Relaxed surfaces of Pb2In2S5 (C2/m)

Miller indices refer to the conventional cell with roughly a = 13.3 Å, b = 3.9 Å, c = 9.8 Å, beta = 120.8°. A slab's termination, or an adsorbate's site, needn't be the most stable one. Unless it was free, the lattice is the bulk crystal's, which may come from another functional.

A (20-1) slab (4 In, 4 Pb and 10 S atoms), relaxed in r2SCAN:
18
Lattice="3.8597 0 0 1.9299 8.8076 0 0 0 25.7305" pbc="T T F"
S 3.873 3.487 7.199
Pb 3.862 6.137 7.5
S 1.937 0.317 8.423
In 1.939 2.842 8.78
S 1.932 6.089 9.447
In 0.005 0.025 10.093
S 3.863 2.603 10.594
Pb 3.861 5.331 11.687
S 3.857 8.266 11.898
S 1.933 5.441 13.832
Pb 1.929 8.376 14.043
S 3.857 2.296 15.136
In 3.855 4.874 15.638
S 3.858 7.617 16.284
In 1.921 2.057 16.95
S 1.923 4.582 17.307
Pb 1.928 7.57 18.23
S 3.846 1.412 18.531
